Relaxed structures from a DFT study of Co on Ru's site at the top of the slip by 1/3[1-100] on (0001) in Ru (P63/mmc)

They can include metastable forms and reference structures, such as a clean host or a free molecule. Learned potentials proposed many of the starting structures, and made any amorphous part.

A guest at one site (CoRu119, net moment 1.5 μB), relaxed in r2SCAN with the slip held:
120
Lattice="8.1128 -4.6839 0 0 9.3679 0 0 0.8743 21.4274" pbc="T T T"
Ru 5.408 -1.561 0.994
Co 1.352 0.78 0.994
Ru 4.047 0.778 0.994
Ru 6.761 0.781 0.994
Ru 0.008 3.116 0.993
Ru 2.696 3.116 0.993
Ru 5.409 3.123 0.994
Ru 1.352 5.465 0.995
Ru 4.057 5.465 0.994
Ru 6.77 5.462 0.994
Ru 0.003 7.816 0.994
Ru 2.702 7.816 0.994
Ru 4.054 -0.779 3.136
Ru 6.76 -0.781 3.136
Ru 0.015 1.554 3.134
Ru 2.689 1.554 3.134
Ru 5.409 1.562 3.136
Ru 1.352 3.901 3.136
Ru 4.057 3.903 3.136
Ru 6.763 3.905 3.136
Ru 0 6.245 3.137
Ru 2.704 6.245 3.137
Ru 5.408 6.246 3.136
Ru 1.352 8.602 3.133
Ru 5.408 -1.56 5.252
Ru 8.112 -1.563 5.253
Ru 1.352 0.78 5.253
Ru 4.053 0.782 5.254
Ru 6.761 0.78 5.255
Ru 2.705 3.121 5.253
Ru 5.409 3.123 5.252
Ru 1.352 5.465 5.251
Ru 4.057 5.464 5.255
Ru 6.764 5.466 5.254
Ru 0.002 7.807 5.254
Ru 2.702 7.807 5.254
Ru 8.112 -3.12 7.361
Ru 4.054 -0.779 7.355
Ru 6.761 -0.781 7.359
Ru 2.705 1.564 7.361
Ru 5.409 1.56 7.358
Ru 1.352 3.901 7.352
Ru 4.056 3.903 7.359
Ru 6.763 3.905 7.355
Ru 0 6.243 7.36
Ru 2.704 6.243 7.36
Ru 5.408 6.244 7.358
Ru 1.352 8.589 7.361
Ru 6.76 -3.029 9.664
Ru 2.704 -0.687 9.666
Ru 5.409 -0.687 9.663
Ru 1.352 1.652 9.667
Ru 4.057 1.655 9.664
Ru 6.761 1.656 9.665
Ru 0 3.997 9.663
Ru 2.704 3.997 9.663
Ru 5.408 3.997 9.663
Ru 1.352 6.34 9.665
Ru 4.056 6.34 9.665
Ru 0 8.681 9.666
Ru 5.409 -2.248 11.77
Ru 1.352 0.093 11.769
Ru 4.057 0.093 11.77
Ru 6.761 0.094 11.769
Ru 0 2.436 11.768
Ru 2.704 2.436 11.768
Ru 5.408 2.436 11.77
Ru 1.352 4.778 11.769
Ru 4.056 4.777 11.769
Ru 6.76 4.777 11.77
Ru 0 7.119 11.771
Ru 2.705 7.119 11.771
Ru 6.762 -3.029 13.887
Ru 2.704 -0.687 13.888
Ru 5.408 -0.686 13.89
Ru 1.352 1.656 13.893
Ru 4.056 1.655 13.887
Ru 6.761 1.655 13.89
Ru 0.001 3.997 13.887
Ru 2.704 3.997 13.887
Ru 5.409 3.998 13.89
Ru 1.352 6.338 13.89
Ru 4.056 6.339 13.89
Ru 0 8.681 13.888
Ru 5.409 -2.249 16.036
Ru 1.352 0.093 16.035
Ru 4.056 0.094 16.04
Ru 6.761 0.094 16.036
Ru 0 2.436 16.035
Ru 2.704 2.436 16.035
Ru 5.408 2.435 16.036
Ru 1.352 4.778 16.04
Ru 4.056 4.778 16.036
Ru 6.761 4.778 16.04
Ru 0 7.119 16.036
Ru 2.705 7.119 16.036
Ru 6.763 -3.028 18.169
Ru 2.702 -0.686 18.17
Ru 5.408 -0.687 18.172
Ru 1.352 1.655 18.173
Ru 4.054 1.656 18.169
Ru 6.761 1.655 18.17
Ru 0 3.995 18.169
Ru 2.705 3.995 18.169
Ru 5.409 3.997 18.172
Ru 1.352 6.339 18.172
Ru 4.056 6.339 18.17
Ru 0.002 8.681 18.17
Ru 5.409 -2.248 20.292
Ru 1.352 0.11 20.295
Ru 4.054 0.095 20.294
Ru 6.76 0.093 20.292
Ru 0.015 2.428 20.295
Ru 2.69 2.428 20.295
Ru 5.408 2.436 20.292
Ru 1.352 4.776 20.292
Ru 4.057 4.777 20.292
Ru 6.763 4.779 20.294
Ru 0.001 7.119 20.292
Ru 2.703 7.119 20.292

A guest at one site (CoRu119, net moment 1.8 μB), relaxed in r2SCAN with the slip held:
120
Lattice="8.1128 -4.6839 0 0 9.3679 0 0 0.8743 21.4274" pbc="T T T"
Ru 5.408 -1.561 0.995
Ru 1.353 0.779 0.997
Ru 4.056 0.779 0.997
Ru 6.762 0.78 0.996
Ru 0 3.122 1.004
Ru 2.704 3.123 0.99
Ru 5.409 3.122 1.004
Ru 1.351 5.466 0.997
Ru 4.057 5.466 0.997
Ru 6.76 5.464 0.996
Ru 0.001 7.807 0.995
Ru 2.704 7.808 1.002
Ru 4.056 -0.777 3.148
Ru 6.761 -0.783 3.147
Ru 0.002 1.56 3.135
Ru 2.704 1.563 3.148
Ru 5.407 1.56 3.135
Ru 1.352 3.902 3.136
Ru 4.056 3.902 3.136
Ru 6.761 3.901 3.147
Ru 0 6.246 3.143
Ru 2.704 6.247 3.145
Ru 5.409 6.246 3.143
Ru 1.353 8.591 3.148
Ru 2.704 3.118 5.243
Ru 5.407 -1.562 5.261
Ru 1.368 0.792 5.275
Ru 4.041 0.792 5.275
Ru 6.762 0.777 5.255
Ru 0.007 3.118 5.265
Ru 5.401 3.118 5.265
Ru 1.353 5.462 5.258
Ru 4.056 5.462 5.258
Ru 6.759 5.461 5.255
Ru 0.002 7.806 5.261
Ru 2.704 7.811 5.268
Ru 8.081 -3.118 7.358
Ru 4.057 -0.766 7.381
Ru 6.761 -0.78 7.362
Co 2.704 1.534 7.399
Ru 5.441 1.566 7.358
Ru 1.352 3.901 7.367
Ru 4.056 3.901 7.367
Ru 6.76 3.904 7.362
Ru 0.004 6.242 7.354
Ru 2.704 6.243 7.364
Ru 5.405 6.242 7.354
Ru 1.351 8.602 7.381
Ru 1.364 1.658 9.632
Ru 4.045 1.658 9.632
Ru 6.745 -3.028 9.668
Ru 2.704 -0.698 9.661
Ru 5.413 -0.685 9.669
Ru 6.777 1.656 9.668
Ru 0.003 3.994 9.663
Ru 2.704 3.996 9.655
Ru 5.406 3.994 9.663
Ru 8.108 3.999 9.669
Ru 1.339 6.342 9.668
Ru 4.069 6.342 9.668
Ru 5.41 -2.247 11.772
Ru 1.355 0.097 11.763
Ru 4.054 0.097 11.763
Ru 6.762 0.093 11.77
Ru 0.006 2.431 11.755
Ru 2.704 2.436 11.756
Ru 5.402 2.431 11.755
Ru 8.111 2.436 11.772
Ru 1.353 4.778 11.768
Ru 4.055 4.778 11.768
Ru 6.759 4.777 11.77
Ru 2.704 7.121 11.765
Ru 6.762 -3.028 13.885
Ru 2.704 -0.687 13.886
Ru 5.407 -0.685 13.884
Ru 1.354 1.655 13.884
Ru 4.054 1.655 13.884
Ru 6.759 1.656 13.885
Ru 0.001 3.996 13.883
Ru 2.704 3.994 13.882
Ru 5.408 3.996 13.883
Ru 1.352 6.339 13.887
Ru 4.056 6.339 13.887
Ru 0.001 8.682 13.884
Ru 5.409 -2.248 16.032
Ru 1.352 0.094 16.033
Ru 4.056 0.094 16.033
Ru 6.761 0.093 16.031
Ru 0 2.436 16.029
Ru 2.704 2.436 16.035
Ru 5.408 2.436 16.029
Ru 1.352 4.777 16.032
Ru 4.057 4.777 16.032
Ru 6.76 4.777 16.031
Ru 0 7.12 16.032
Ru 2.704 7.12 16.031
Ru 6.761 -3.029 18.166
Ru 2.704 -0.686 18.167
Ru 5.408 -0.687 18.165
Ru 1.352 1.655 18.165
Ru 4.056 1.655 18.165
Ru 6.76 1.655 18.166
Ru 0 3.997 18.166
Ru 2.704 3.998 18.16
Ru 5.408 3.997 18.166
Ru 1.351 6.339 18.166
Ru 4.057 6.339 18.166
Ru 0 8.681 18.165
Ru 5.409 -2.248 20.29
Ru 1.353 0.093 20.289
Ru 4.056 0.093 20.289
Ru 6.762 0.093 20.291
Ru 0.001 2.436 20.287
Ru 2.704 2.437 20.298
Ru 5.407 2.436 20.287
Ru 1.352 4.777 20.289
Ru 4.057 4.777 20.289
Ru 6.76 4.777 20.291
Ru 0 7.12 20.29
Ru 2.704 7.121 20.288

A guest at one site (CoRu119, net moment 1.4 μB), relaxed in r2SCAN with the slip held:
120
Lattice="8.1128 -4.6839 0 0 9.3679 0 0 0.8743 21.4274" pbc="T T T"
Ru 5.408 -1.561 1.001
Ru 8.112 -1.563 0.999
Ru 1.352 0.781 1.004
Ru 4.056 0.782 0.997
Ru 6.76 0.781 0.998
Ru 2.706 3.121 0.999
Ru 5.409 3.123 1.001
Ru 1.352 5.464 1.001
Ru 4.057 5.465 0.998
Ru 6.761 5.466 0.997
Ru 0.002 7.806 0.997
Ru 2.703 7.806 0.997
Ru 4.055 -0.782 3.144
Ru 6.761 -0.779 3.143
Ru 0.015 1.554 3.14
Ru 2.689 1.554 3.14
Ru 5.409 1.561 3.144
Ru 1.352 3.903 3.146
Ru 4.057 3.905 3.143
Ru 6.763 3.902 3.144
Ru 0.001 6.244 3.144
Ru 2.703 6.244 3.144
Ru 5.408 6.245 3.144
Ru 1.352 8.605 3.14
Ru 5.409 -1.562 5.258
Co 1.352 0.79 5.251
Ru 4.041 0.775 5.255
Ru 6.762 0.782 5.26
Ru 0.008 3.113 5.261
Ru 2.696 3.113 5.261
Ru 5.408 3.122 5.258
Ru 1.352 5.464 5.264
Ru 4.055 5.466 5.26
Ru 6.776 5.459 5.255
Ru 0.006 7.817 5.26
Ru 2.698 7.817 5.26
Ru 0.007 1.542 7.35
Ru 2.697 1.542 7.35
Ru 1.352 8.638 7.34
Ru 4.061 -0.784 7.356
Ru 6.765 -0.782 7.36
Ru 5.409 1.557 7.357
Ru 1.352 3.899 7.365
Ru 4.053 3.902 7.36
Ru 6.756 3.9 7.356
Ru 5.408 6.241 7.357
Ru 0 6.25 7.366
Ru 2.704 6.25 7.366
Ru 6.774 -3.026 9.646
Ru 4.044 1.658 9.646
Ru 2.702 -0.693 9.659
Ru 5.409 -0.685 9.662
Ru 1.352 1.659 9.664
Ru 6.757 1.653 9.665
Ru -0.001 3.999 9.669
Ru 2.705 3.999 9.669
Ru 5.408 3.999 9.662
Ru 1.352 6.335 9.666
Ru 4.06 6.337 9.665
Ru 0.002 8.675 9.659
Ru 5.41 -2.249 11.767
Ru 1.352 0.093 11.764
Ru 4.055 0.095 11.761
Ru 6.759 0.093 11.768
Ru 0 2.435 11.768
Ru 2.704 2.435 11.768
Ru 5.407 2.435 11.767
Ru 1.352 4.778 11.77
Ru 4.058 4.777 11.768
Ru 6.762 4.779 11.761
Ru -0.001 7.119 11.768
Ru 2.705 7.119 11.768
Ru 6.761 -3.029 13.885
Ru 2.704 -0.686 13.886
Ru 5.407 -0.687 13.886
Ru 1.352 1.654 13.889
Ru 4.056 1.655 13.885
Ru 6.76 1.655 13.886
Ru 0 3.997 13.887
Ru 2.704 3.997 13.887
Ru 5.41 3.997 13.886
Ru 1.352 6.339 13.888
Ru 4.058 6.339 13.886
Ru 0 8.682 13.886
Ru 5.409 -2.249 16.034
Ru 1.352 0.093 16.032
Ru 4.057 0.093 16.034
Ru 6.76 0.094 16.032
Ru 0 2.436 16.032
Ru 2.704 2.436 16.032
Ru 5.408 2.435 16.034
Ru 1.352 4.778 16.035
Ru 4.057 4.778 16.032
Ru 6.76 4.777 16.034
Ru -0.001 7.12 16.034
Ru 2.705 7.12 16.034
Ru 6.762 -3.029 18.165
Ru 2.704 -0.686 18.166
Ru 5.408 -0.686 18.169
Ru 1.352 1.655 18.17
Ru 4.055 1.655 18.165
Ru 6.761 1.655 18.168
Ru 0 3.997 18.165
Ru 2.704 3.997 18.165
Ru 5.409 3.998 18.169
Ru 1.352 6.338 18.168
Ru 4.057 6.339 18.168
Ru 0.001 8.681 18.166
Ru 5.409 -2.249 20.291
Ru 1.352 0.094 20.292
Ru 4.055 0.094 20.296
Ru 6.761 0.094 20.291
Ru 0.001 2.436 20.292
Ru 2.704 2.436 20.292
Ru 5.408 2.435 20.291
Ru 1.352 4.776 20.297
Ru 4.056 4.778 20.291
Ru 6.762 4.778 20.296
Ru 0 7.12 20.291
Ru 2.705 7.12 20.291

A guest at one site (CoRu119, net moment 1.3 μB), relaxed in r2SCAN with the slip held:
120
Lattice="8.1128 -4.6839 0 0 9.3679 0 0 0.8743 21.4274" pbc="T T T"
Ru 5.409 -1.562 0.998
Ru 1.367 0.789 0.999
Ru 4.041 0.789 0.999
Ru 6.762 0.78 0.997
Ru 0.001 3.122 0.999
Ru 2.704 3.105 1.003
Ru 5.408 3.122 0.999
Ru 1.352 5.466 0.997
Ru 4.056 5.466 0.997
Ru 6.76 5.464 0.997
Ru -0.001 7.806 0.998
Ru 2.704 7.808 0.998
Ru 4.049 -0.772 3.14
Ru 6.761 -0.781 3.139
Ru 0.01 1.564 3.139
Co 2.704 1.558 3.138
Ru 5.399 1.564 3.139
Ru 1.355 3.893 3.139
Ru 4.054 3.893 3.139
Ru 6.761 3.903 3.139
Ru 0 6.245 3.139
Ru 2.704 6.246 3.138
Ru 5.408 6.245 3.139
Ru 1.359 8.596 3.14
Ru 1.37 0.792 5.25
Ru 4.039 0.792 5.25
Ru 5.41 -1.563 5.255
Ru 6.761 0.779 5.254
Ru 0.001 3.122 5.254
Ru 2.704 3.102 5.252
Ru 5.408 3.122 5.254
Ru 8.111 3.121 5.255
Ru 1.353 5.467 5.254
Ru 4.055 5.467 5.254
Ru 6.76 5.463 5.254
Ru 2.704 7.808 5.254
Ru 4.061 -0.775 7.356
Ru 6.76 -0.782 7.356
Ru 0.002 1.557 7.356
Ru 2.704 1.561 7.36
Ru 5.407 1.557 7.356
Ru 1.357 3.904 7.355
Ru 4.051 3.904 7.355
Ru 6.761 3.902 7.356
Ru 0 6.243 7.359
Ru 2.704 6.247 7.358
Ru 5.408 6.243 7.359
Ru 1.348 8.593 7.356
Ru 6.76 -3.027 9.664
Ru 2.704 -0.69 9.66
Ru 5.409 -0.685 9.662
Ru 1.353 1.655 9.665
Ru 4.056 1.655 9.665
Ru 6.761 1.657 9.664
Ru 0.001 3.995 9.662
Ru 2.704 3.995 9.66
Ru 5.408 3.995 9.662
Ru 1.351 6.34 9.663
Ru 4.058 6.34 9.663
Ru -0.001 8.683 9.662
Ru 5.409 -2.248 11.768
Ru 1.353 0.093 11.768
Ru 4.056 0.093 11.768
Ru 6.761 0.094 11.768
Ru 0 2.435 11.769
Ru 2.704 2.436 11.771
Ru 5.408 2.435 11.769
Ru 1.352 4.778 11.767
Ru 4.056 4.778 11.767
Ru 6.76 4.778 11.768
Ru 0 7.12 11.768
Ru 2.704 7.12 11.769
Ru 6.761 -3.029 13.888
Ru 2.704 -0.687 13.888
Ru 5.409 -0.687 13.888
Ru 1.352 1.654 13.887
Ru 4.057 1.654 13.887
Ru 6.761 1.655 13.888
Ru 0 3.997 13.888
Ru 2.704 3.998 13.886
Ru 5.408 3.997 13.888
Ru 1.352 6.339 13.888
Ru 4.056 6.339 13.888
Ru 0 8.681 13.888
Ru 5.409 -2.248 16.035
Ru 1.352 0.094 16.034
Ru 4.057 0.094 16.034
Ru 6.761 0.093 16.036
Ru 0.001 2.436 16.033
Ru 2.704 2.435 16.038
Ru 5.408 2.436 16.033
Ru 1.353 4.778 16.033
Ru 4.056 4.778 16.033
Ru 6.76 4.777 16.036
Ru 0 7.119 16.035
Ru 2.704 7.12 16.036
Ru 6.761 -3.029 18.169
Ru 2.704 -0.686 18.172
Ru 5.408 -0.687 18.169
Ru 1.352 1.655 18.168
Ru 4.056 1.655 18.168
Ru 6.76 1.655 18.169
Ru 0.001 3.997 18.171
Ru 2.704 3.997 18.167
Ru 5.408 3.997 18.171
Ru 1.352 6.338 18.169
Ru 4.056 6.338 18.169
Ru 0 8.681 18.169
Ru 5.409 -2.248 20.291
Ru 1.351 0.096 20.294
Ru 4.057 0.096 20.294
Ru 6.761 0.093 20.295
Ru 0.002 2.434 20.293
Ru 2.704 2.436 20.296
Ru 5.407 2.434 20.293
Ru 1.355 4.777 20.294
Ru 4.054 4.777 20.294
Ru 6.76 4.777 20.295
Ru 0 7.119 20.291
Ru 2.704 7.12 20.295

A guest at one site (CoRu119, net moment 1.5 μB), relaxed in r2SCAN with the slip held:
120
Lattice="8.1128 -4.6839 0 0 9.3679 0 0 0.8743 21.4274" pbc="T T T"
Ru 5.408 -1.561 0.988
Ru 8.111 -1.563 0.99
Ru 1.352 0.78 0.987
Ru 4.055 0.783 0.991
Ru 6.761 0.78 0.991
Ru 2.706 3.121 0.99
Ru 5.409 3.123 0.988
Ru 1.352 5.464 0.987
Ru 4.057 5.464 0.991
Ru 6.762 5.467 0.991
Ru 0.002 7.806 0.99
Ru 2.702 7.806 0.99
Ru 4.055 -0.781 3.133
Ru 6.761 -0.78 3.137
Ru 0 1.561 3.137
Ru 2.704 1.561 3.137
Ru 5.408 1.56 3.138
Ru 1.352 3.903 3.133
Ru 4.056 3.904 3.137
Ru 6.762 3.903 3.133
Ru 0 6.246 3.137
Ru 2.705 6.246 3.137
Ru 5.409 6.244 3.138
Ru 1.352 8.587 3.138
Ru 5.408 -1.561 5.255
Ru 1.352 0.781 5.254
Ru 4.055 0.78 5.258
Ru 6.761 0.781 5.256
Ru -0.001 3.122 5.256
Ru 2.705 3.122 5.256
Ru 5.409 3.123 5.255
Ru 1.352 5.464 5.256
Ru 4.056 5.465 5.256
Ru 6.762 5.464 5.258
Ru 0.001 7.807 5.259
Ru 2.703 7.807 5.259
Ru 8.109 -3.12 7.363
Ru 4.056 -0.783 7.361
Ru 6.761 -0.78 7.36
Ru 2.709 1.564 7.363
Ru 5.406 1.561 7.361
Ru 1.352 3.902 7.359
Ru 4.056 3.904 7.36
Ru 6.761 3.901 7.361
Ru 0.002 6.243 7.362
Ru 2.702 6.243 7.362
Ru 5.411 6.245 7.361
Ru 1.352 8.591 7.366
Ru 6.761 -3.029 9.666
Ru 2.705 -0.687 9.667
Ru 5.408 -0.685 9.669
Ru 1.352 1.65 9.668
Ru 4.057 1.655 9.666
Ru 6.761 1.655 9.668
Ru 0.001 3.997 9.664
Ru 2.703 3.997 9.664
Ru 5.409 3.999 9.669
Ru 1.352 6.341 9.669
Ru 4.056 6.339 9.668
Ru -0.001 8.681 9.667
Ru 5.409 -2.249 11.772
Ru 1.352 0.093 11.773
Ru 4.056 0.094 11.775
Ru 6.762 0.093 11.772
Ru 0.001 2.436 11.771
Ru 2.703 2.436 11.771
Ru 5.408 2.435 11.772
Ru 1.352 4.778 11.774
Ru 4.055 4.777 11.772
Ru 6.761 4.778 11.775
Ru 0 7.12 11.773
Ru 2.705 7.12 11.773
Ru 6.763 -3.027 13.891
Ru 2.703 -0.687 13.893
Ru 5.408 -0.686 13.894
Ru 1.352 1.655 13.895
Ru 4.055 1.657 13.891
Ru 6.761 1.654 13.89
Ru -0.001 3.995 13.891
Ru 2.705 3.995 13.891
Ru 5.409 3.998 13.894
Ru 1.352 6.339 13.895
Ru 4.057 6.338 13.89
Ru 0.002 8.681 13.893
Ru 5.409 -2.248 16.037
Ru 1.352 0.11 16.038
Ru 4.056 0.095 16.038
Ru 6.761 0.094 16.037
Ru 0.015 2.427 16.038
Ru 2.69 2.427 16.038
Ru 5.409 2.435 16.037
Ru 1.352 4.777 16.037
Ru 4.057 4.778 16.037
Ru 6.762 4.779 16.038
Ru 0 7.119 16.037
Ru 2.705 7.119 16.037
Ru 6.772 -3.031 18.166
Ru 2.7 -0.675 18.166
Ru 5.409 -0.687 18.166
Co 1.352 1.655 18.166
Ru 4.045 1.653 18.166
Ru 6.76 1.655 18.166
Ru 0.009 3.988 18.165
Ru 2.696 3.988 18.165
Ru 5.409 3.997 18.166
Ru 1.352 6.339 18.166
Ru 4.057 6.339 18.166
Ru 0.004 8.693 18.166
Ru 5.408 -2.248 20.286
Ru 1.352 0.112 20.284
Ru 4.055 0.095 20.285
Ru 6.76 0.094 20.285
Ru 0.016 2.427 20.284
Ru 2.688 2.427 20.284
Ru 5.409 2.436 20.286
Ru 1.352 4.776 20.284
Ru 4.057 4.778 20.285
Ru 6.762 4.779 20.285
Ru 0 7.118 20.286
Ru 2.705 7.118 20.286
